Relaxed structures from a DFT study of a vacancy of O next to a vacancy of Zr in HfZrO4 (Pc)

They can include metastable forms and reference structures, such as a clean host or a free molecule. Learned potentials proposed many of the starting structures, and made any amorphous part.

A periodic cell (Hf24O95Zr23, charge -4), relaxed in HSEsol:
142
Lattice="-5.2272 -10.0283 5.0346 -5.188 5.0142 -10.0692 5.2403 -5.0142 -10.0692" pbc="T T T"
Zr -0.108 -1.171 -17.637
O -1.367 -4.857 -16.375
O -1.3 0.156 -16.402
O -0.646 -2.192 -15.84
Hf -2.395 -6.178 -15.108
Hf 0.251 -3.827 -15.049
Hf -2.32 -1.166 -15.032
O -1.349 0.382 -13.96
O -3.789 -5.208 -13.856
O -1.181 -4.85 -13.873
O -3.838 -0.253 -13.84
O -1.939 -2.244 -13.393
O -4.504 -7.871 -13.328
O -1.877 -7.169 -13.307
O -4.556 -2.904 -13.263
Zr -2.742 -8.844 -12.582
Zr -5.35 -6.19 -12.58
Zr -0.104 -6.109 -12.582
Zr -2.71 -3.804 -12.603
Zr 2.449 -3.816 -12.59
Zr -2.686 1.119 -12.6
O -3.956 -10.238 -11.356
O -1.356 -9.817 -11.314
O 1.308 -5.282 -11.305
O -3.971 -5.202 -11.312
O 3.89 -4.852 -11.323
O -1.339 -4.793 -11.307
O -3.98 -0.18 -11.339
O -1.417 0.283 -11.242
O -3.298 -7.824 -10.826
O -5.884 -7.177 -10.761
O -0.671 -7.159 -10.763
O -3.256 -2.831 -10.765
O -5.886 -2.158 -10.752
O 1.963 -2.895 -10.734
O -3.31 2.19 -10.744
O -0.627 -2.071 -10.18
Hf -2.425 -11.172 -10.054
Hf 0.198 -8.855 -10.074
Hf -2.408 -6.175 -10.066
Hf 2.813 -6.172 -10.09
Hf -4.996 -3.845 -10.076
Hf 0.221 -3.813 -10.061
Hf -2.359 -1.124 -10.071
Hf -5.003 1.16 -10.087
Hf -5.024 -8.915 -10.013
O -3.656 -10.039 -8.929
O -1.118 -9.864 -8.81
O -3.791 -5.192 -8.807
O 1.426 -5.219 -8.809
O -6.393 -4.806 -8.818
O -1.196 -4.795 -8.795
O 4.028 -4.824 -8.835
O -3.803 -0.188 -8.823
O -6.393 0.189 -8.824
O -1.208 0.25 -8.772
O 0.702 -7.874 -8.262
O -4.525 -7.839 -8.257
O -1.893 -7.154 -8.269
O 3.322 -7.17 -8.281
O -7.127 -2.147 -8.264
O -4.504 2.139 -8.265
O -1.96 -12.151 -8.242
O -7.15 -7.087 -8.193
O -4.534 -2.873 -8.249
O 0.707 -2.952 -8.119
O -2.03 -2.049 -8.04
Zr -0.123 -11.199 -7.554
Zr -0.137 -6.169 -7.551
Zr -7.957 -3.851 -7.565
Zr -5.353 -1.155 -7.555
Zr -0.167 -1.214 -7.609
Zr -2.75 1.158 -7.553
Zr -2.766 -8.89 -7.537
Zr 2.474 -8.842 -7.54
Zr -5.359 -6.184 -7.531
Zr 2.488 -3.86 -7.532
Zr -2.757 -3.831 -7.527
O -3.832 -10.168 -6.255
O 1.245 -10.233 -6.288
O -1.301 -9.812 -6.298
O -9.18 -5.207 -6.308
O -3.989 -5.172 -6.274
O 1.25 -5.211 -6.278
O -6.59 -4.799 -6.275
O -1.372 -4.823 -6.277
O -3.975 -0.191 -6.293
O -1.353 0.204 -6.281
O -0.699 -12.195 -5.757
O 1.893 -7.859 -5.761
O -3.339 -7.799 -5.754
O -8.518 -2.851 -5.759
O -5.896 -7.158 -5.706
O -0.699 -7.164 -5.718
O -3.298 -2.872 -5.673
O 1.953 -2.878 -5.688
O -5.902 -2.167 -5.743
O -0.655 -2.161 -5.703
O -3.283 2.147 -5.696
Hf 0.179 -13.885 -5.063
Hf -2.448 -11.164 -5.087
Hf -5.036 -8.959 -5.121
Hf -2.399 -1.165 -5.06
Hf 0.195 -8.86 -5.039
Hf -7.627 -6.19 -5.04
Hf -2.436 -6.176 -5.031
Hf 0.206 -3.864 -5.031
Hf -5.04 -3.836 -5.006
O -3.837 -10.25 -3.776
O -1.23 -9.842 -3.791
O -9.026 -5.193 -3.803
O -3.817 -5.204 -3.766
O -6.413 -4.828 -3.766
O -1.216 -4.811 -3.774
O -3.77 -0.243 -3.811
O -1.185 0.18 -3.786
O -1.928 -12.173 -3.207
O -4.531 -7.895 -3.229
O -1.941 -7.16 -3.218
O -7.159 -7.137 -3.188
O -4.53 -2.856 -3.192
O 0.7 -2.883 -3.226
O -1.909 -2.154 -3.225
Zr -2.786 -8.879 -2.534
Zr -5.371 -6.214 -2.515
Zr -0.159 -6.186 -2.528
Zr -2.768 -3.833 -2.517
Zr -0.146 -1.185 -2.532
O -3.992 -10.246 -1.269
O -1.385 -9.831 -1.254
O -1.393 -4.837 -1.257
O -3.996 -5.219 -1.247
O -3.306 -7.877 -0.707
O -5.903 -7.176 -0.691
O -3.292 -2.883 -0.683
O -0.714 -2.189 -0.729
Hf -2.419 -11.21 0.008
Hf -5.044 -8.888 -0.023
Hf -2.436 -6.18 -0.005
O -3.818 -10.21 1.238
O -3.793 -5.197 1.26
O -4.543 -7.885 1.794
